Relaxed surfaces of SnGa3Co4 (Im-3m)

Miller indices refer to the conventional cell with roughly a = 5.8 Å. A slab's termination, or an adsorbate's site, needn't be the most stable one. Unless it was free, the lattice is the bulk crystal's, which may come from another functional.

A (110) slab (8 Co, 6 Ga and 2 Sn atoms, net moment 1.5 μB), relaxed in RPBE with the first 8 atoms held:
16
Lattice="5.1692 0 0 -1.7231 4.8736 0 0 0 20.611" pbc="T T F"
Sn 1.723 2.437 5.469
Ga 0 0 5.891
Co 2.585 0 6.072
Co -0.862 2.437 6.072
Co 0.862 1.218 8
Ga 3.446 1.218 8
Ga 0 3.655 8
Co 2.585 3.655 8
Co 2.585 0 10.016
Co -0.862 2.437 10.016
Sn 0 0 10.144
Ga 1.723 2.437 10.076
Co 0.923 1.306 12.121
Co 2.523 3.568 12.121
Ga 3.463 1.207 12.374
Ga -0.017 3.667 12.374

A (110) slab with H added as an adsorbate (8 Co, 6 Ga, 1 H and 2 Sn atoms), relaxed in RPBE with the first 8 atoms held:
17
Lattice="5.1692 0 0 -1.7231 4.8736 0 0 0 20.611" pbc="T T F"
Sn 1.723 2.437 5.469
Ga 0 0 5.891
Co 2.585 0 6.072
Co -0.862 2.437 6.072
Co 0.862 1.218 8
Ga 3.446 1.218 8
Ga 0 3.655 8
Co 2.585 3.655 8
Co 2.583 0 10.045
Co -0.862 2.438 10.045
Ga 1.722 2.437 10.035
Sn 5.168 0.001 10.144
Co 0.975 1.383 12.125
Co 2.467 3.493 12.125
Ga 3.533 1.157 12.331
Ga -0.09 3.719 12.331
H 1.712 2.445 13.219

A (110) slab with H added as an adsorbate (8 Co, 6 Ga, 1 H and 2 Sn atoms, net moment 0.1 μB), relaxed in RPBE with the first 8 atoms held:
17
Lattice="5.1692 0 0 -1.7231 4.8736 0 0 0 20.611" pbc="T T F"
Sn 1.723 2.437 5.469
Ga 0 0 5.891
Co 2.585 0 6.072
Co -0.862 2.437 6.072
Co 0.862 1.218 8
Ga 3.446 1.218 8
Ga 0 3.655 8
Co 2.585 3.655 8
Co 2.578 0.006 10.033
Co -0.849 2.428 10.036
Ga 1.725 2.438 10.061
Sn 3.446 4.869 10.138
Co 2.495 3.569 12.107
Co 0.904 1.327 12.173
Ga 3.434 1.183 12.339
Ga -0.051 3.661 12.347
H 1.231 1.348 13.642

A (110) slab with H added as an adsorbate (8 Co, 6 Ga, 1 H and 2 Sn atoms, net moment 1.6 μB), relaxed in RPBE with the first 8 atoms held:
17
Lattice="5.1692 0 0 -1.7231 4.8736 0 0 0 20.611" pbc="T T F"
Ga 3.458 1.21 5.721
Ga -0.012 3.664 5.721
Co 0.909 1.286 5.977
Co 2.537 3.588 5.977
Sn 0 0 8
Co 2.585 0 8
Co -0.862 2.437 8
Ga 1.723 2.437 8
Ga 0.037 3.629 10.027
Co 0.9 1.248 10.091
Ga 3.42 1.237 10.099
Co 2.569 3.609 10.091
Ga 5.083 0.061 12.093
Co -0.721 2.518 12.05
Co 0.832 4.714 12.05
Sn 1.865 2.337 12.575
H -0.308 3.873 13.015

A (110) slab with H added as an adsorbate (8 Co, 6 Ga, 1 H and 2 Sn atoms, net moment 0.7 μB), relaxed in RPBE with the first 8 atoms held:
17
Lattice="5.1692 0 0 -1.7231 4.8736 0 0 0 20.611" pbc="T T F"
Ga 3.458 1.21 5.721
Ga -0.012 3.664 5.721
Co 0.909 1.286 5.977
Co 2.537 3.588 5.977
Sn 0 0 8
Co 2.585 0 8
Co -0.862 2.437 8
Ga 1.723 2.437 8
Co 0.905 1.249 10.081
Ga 3.421 1.235 10.072
Ga 0.019 3.64 10.065
Co 2.538 3.632 10.084
Co -0.856 2.436 11.979
Co 0.849 4.856 12.095
Ga 5.165 0.005 12.159
Sn 1.731 2.433 12.561
H 0.743 4.847 13.592
